Relaxed structures: Fm-3m HfC(100) on P63/mmc Lu(10-11)

6 cells of HfC(100) on 3 of Lu(10-11), with [01-1] along [2-1-1-3]; the film is strained by +3.8% and −1.9% in the plane and −0.1% along its normal. The learned potential PET-MAD placed the film on the substrate, for up to three pairs of terminations. DFT then relaxed up to 6 Å on each side of the interface, with the rest of the substrate held and the rest of the film rigid, and the same atoms of each slab alone.

The interface (30 C, 30 Hf and 30 Lu atoms), relaxed in r2SCAN+rVV10:
90
Lattice="1.7499 6.2451 0 -10.4995 0 0 0 0 35.84" pbc="T T F"
Lu -6.995 1.165 6.837
Lu -3.495 1.165 6.837
Lu 0.005 1.165 6.837
Lu -6.998 4.534 7.28
Lu -3.498 4.534 7.28
Lu 0.002 4.534 7.28
Lu -8.749 2.598 9.308
Lu -5.249 2.598 9.308
Lu -1.75 2.598 9.308
Lu -8.746 5.961 9.784
Lu -5.247 5.961 9.784
Lu -1.747 5.961 9.784
Lu -7 4.006 11.928
Lu -3.5 4.006 11.928
Lu 0 4.006 11.928
Lu -8.75 1.129 12.369
Lu -5.25 1.129 12.369
Lu -1.75 1.129 12.369
Lu -5.347 5.417 14.525
Lu -8.817 5.399 14.657
Lu -1.82 5.683 14.701
Lu -6.863 2.465 14.864
Lu 0.159 2.489 14.942
Lu -3.247 2.777 14.921
Lu -8.791 0.484 17.347
Lu -1.661 0.882 17.376
Lu -5 1.684 17.47
Lu -8.029 3.641 17.511
Lu -0.901 4.072 17.485
Lu -4.164 4.838 17.463
C -7.256 6.232 19.749
C -1.714 1.022 19.796
C -4.926 2.06 19.803
C -8.13 3.111 19.808
C -0.84 4.144 19.837
C -4.05 5.186 19.808
Hf 0.328 2.086 19.949
Hf -6.965 1.03 19.977
Hf -2.881 3.065 19.953
Hf -6.085 4.152 19.985
Hf 1.192 5.226 19.971
Hf -2.005 6.195 19.96
C -6.967 1.024 22.156
Hf -1.715 1.023 22.21
Hf -4.916 2.055 22.213
C 0.327 2.066 22.154
Hf -8.137 3.11 22.213
C -2.883 3.095 22.159
C -6.089 4.147 22.159
Hf -0.843 4.142 22.209
Hf -4.043 5.177 22.212
C 1.204 5.192 22.16
Hf -7.259 6.236 22.216
C -2.006 6.22 22.159
Hf -6.964 1.022 24.492
C -1.715 1.022 24.492
C -4.923 2.063 24.492
Hf 0.327 2.063 24.492
C -8.131 3.104 24.492
Hf -2.881 3.104 24.492
Hf -6.089 4.145 24.492
C -0.84 4.145 24.492
C -4.048 5.186 24.492
Hf 1.202 5.186 24.492
C -7.256 6.226 24.492
Hf -2.006 6.226 24.492
C -6.966 1.022 26.816
Hf -1.714 1.024 26.765
Hf -4.922 2.065 26.765
C 0.325 2.062 26.816
Hf -8.131 3.105 26.765
C -2.883 3.103 26.816
C -6.091 4.144 26.816
Hf -0.839 4.146 26.765
Hf -4.047 5.187 26.765
C 1.2 5.185 26.816
Hf -7.256 6.228 26.765
C -2.008 6.226 26.816
Hf -6.965 1.023 29.015
Hf 0.326 2.064 29.015
Hf -2.882 3.104 29.015
Hf -6.09 4.145 29.015
Hf 1.201 5.186 29.015
Hf -2.007 6.227 29.015
C -1.715 1.021 29.09
C -4.924 2.062 29.09
C -8.132 3.103 29.09
C -0.84 4.144 29.09
C -4.049 5.185 29.09
C -7.257 6.226 29.09

The strained slab of Fm-3m HfC(100) alone (30 C and 30 Hf atoms), relaxed in r2SCAN+rVV10:
60
Lattice="1.7499 6.2451 0 -10.4995 0 0 0 0 22.4" pbc="T T F"
C -1.71 0.989 6.59
C -4.918 2.03 6.59
C -8.126 3.07 6.59
C -0.835 4.111 6.59
C -4.043 5.152 6.591
C -7.251 6.193 6.59
Hf -6.96 0.989 6.666
Hf 0.331 2.03 6.666
Hf -2.877 3.071 6.666
Hf -6.085 4.112 6.666
Hf 1.206 5.153 6.666
Hf -2.002 6.194 6.666
C -6.96 0.989 8.879
Hf -1.71 0.99 8.909
Hf -4.918 2.03 8.909
C 0.332 2.03 8.879
Hf -8.126 3.071 8.909
C -2.877 3.071 8.879
C -6.085 4.112 8.879
Hf -0.835 4.112 8.909
Hf -4.043 5.153 8.909
C 1.207 5.152 8.879
Hf -7.251 6.194 8.909
C -2.002 6.193 8.879
Hf -6.96 0.989 11.201
C -1.71 0.989 11.201
C -4.918 2.03 11.201
Hf 0.332 2.03 11.201
C -8.126 3.071 11.201
Hf -2.876 3.071 11.201
Hf -6.085 4.112 11.201
C -0.835 4.112 11.201
C -4.043 5.153 11.201
Hf 1.207 5.153 11.201
C -7.251 6.194 11.201
Hf -2.001 6.194 11.201
C -6.961 0.989 13.525
Hf -1.709 0.991 13.474
Hf -4.918 2.032 13.474
C 0.33 2.03 13.525
Hf -8.126 3.073 13.474
C -2.878 3.071 13.525
C -6.086 4.111 13.525
Hf -0.834 4.114 13.474
Hf -4.043 5.154 13.474
C 1.205 5.152 13.525
Hf -7.251 6.195 13.474
C -2.003 6.193 13.525
Hf -6.96 0.99 15.724
Hf 0.331 2.031 15.724
Hf -2.877 3.072 15.724
Hf -6.085 4.112 15.724
Hf 1.206 5.153 15.724
Hf -2.002 6.194 15.724
C -1.711 0.988 15.799
C -4.919 2.029 15.799
C -8.127 3.07 15.799
C -0.836 4.111 15.799
C -4.044 5.152 15.799
C -7.252 6.193 15.799
